Relaxed surfaces of Ru2WSi (P4/mmm)

Miller indices refer to the conventional cell with roughly a = 2.9 Å, c = 6.7 Å. A slab's termination, or an adsorbate's site, needn't be the most stable one. Unless it was free, the lattice is the bulk crystal's, which may come from another functional.

A (110) slab (10 Ru, 5 Si and 5 W atoms), relaxed in r2SCAN:
20
Lattice="4.0365 0 0 0 6.6095 0 0 0 22.8131" pbc="T T F"
Si 2.018 3.305 7.204
Ru 0 1.803 7.405
Ru 0 4.806 7.405
W 2.018 0 7.616
Si 0 3.305 9.315
W 0 0 9.423
Ru 2.018 1.871 9.38
Ru 2.018 4.739 9.38
W 2.018 0 11.407
Ru 0 1.886 11.407
Si 2.018 3.305 11.407
Ru 0 4.724 11.407
W 0 0 13.39
Ru 2.018 1.871 13.433
Ru 2.018 4.739 13.433
Si 0 3.305 13.498
W 2.018 0 15.197
Ru 0 1.803 15.408
Ru 0 4.806 15.408
Si 2.018 3.305 15.609

A (110) slab with H added as an adsorbate (1 H, 20 Ru, 10 Si and 10 W atoms), relaxed in r2SCAN with the first 24 atoms held:
41
Lattice="4.0365 6.6095 0 -4.0365 6.6095 0 0 0 22.8131" pbc="T T F"
Si -2.018 3.305 5.954
Si 2.018 3.305 5.954
Ru 0 1.803 6.155
Ru 0 4.806 6.155
Ru 0 8.412 6.155
Ru 0 11.416 6.155
W -2.018 6.609 6.366
W 2.018 6.609 6.366
Si 0 3.305 8.065
Ru -2.018 4.739 8.13
Ru 2.018 4.739 8.13
Ru -2.018 8.48 8.13
Ru 2.018 8.48 8.13
Si 0 9.914 8.065
W 0 0 8.173
W 0 6.609 8.173
Ru 0 1.886 10.157
Si -2.018 3.305 10.157
Si 2.018 3.305 10.157
Ru 0 4.724 10.157
W -2.018 6.609 10.157
W 2.018 6.609 10.157
Ru 0 8.495 10.157
Ru 0 11.333 10.157
W 0 6.609 12.137
W 0 0 12.151
Si 0 3.345 12.233
Ru -2.02 4.745 12.184
Ru 2.02 4.745 12.184
Ru -2.02 8.474 12.184
Ru 2.02 8.474 12.184
Si 0 9.874 12.233
W -2.064 6.609 13.977
W 2.064 6.609 13.977
Ru -0.001 1.928 14.143
Ru -0.001 11.291 14.143
Ru 0 4.88 14.17
Ru 0 8.339 14.17
Si -2.019 3.305 14.382
Si 2.018 3.305 14.382
H 0 0 14.687

A (110) slab with H added as an adsorbate (1 H, 20 Ru, 10 Si and 10 W atoms), relaxed in r2SCAN with the first 24 atoms held:
41
Lattice="4.0365 6.6095 0 -4.0365 6.6095 0 0 0 22.8131" pbc="T T F"
Si -2.018 3.305 5.954
Si 2.018 3.305 5.954
Ru 0 1.803 6.155
Ru 0 4.806 6.155
Ru 0 8.412 6.155
Ru 0 11.416 6.155
W -2.018 6.609 6.366
W 2.018 6.609 6.366
Si 0 3.305 8.065
Ru -2.018 4.739 8.13
Ru 2.018 4.739 8.13
Ru -2.018 8.48 8.13
Ru 2.018 8.48 8.13
Si 0 9.914 8.065
W 0 0 8.173
W 0 6.609 8.173
Ru 0 1.886 10.157
Si -2.018 3.305 10.157
Si 2.018 3.305 10.157
Ru 0 4.724 10.157
W -2.018 6.609 10.157
W 2.018 6.609 10.157
Ru 0 8.495 10.157
Ru 0 11.333 10.157
W -0.02 6.628 12.138
W 0.006 0.028 12.169
Si -0.001 3.35 12.219
Ru -2.01 4.752 12.165
Ru 2.017 4.768 12.172
Ru -2.024 8.499 12.189
Ru 2.017 8.48 12.204
Si -0.002 9.869 12.233
W -2.088 6.569 13.968
W 2.092 6.564 14.006
Ru 0.025 11.277 14.104
Ru 0.014 1.944 14.181
Ru 0.006 4.894 14.154
Ru -0.021 8.314 14.182
Si 2.029 3.321 14.363
Si 2.011 9.894 14.358
H 3.371 7.314 15.219
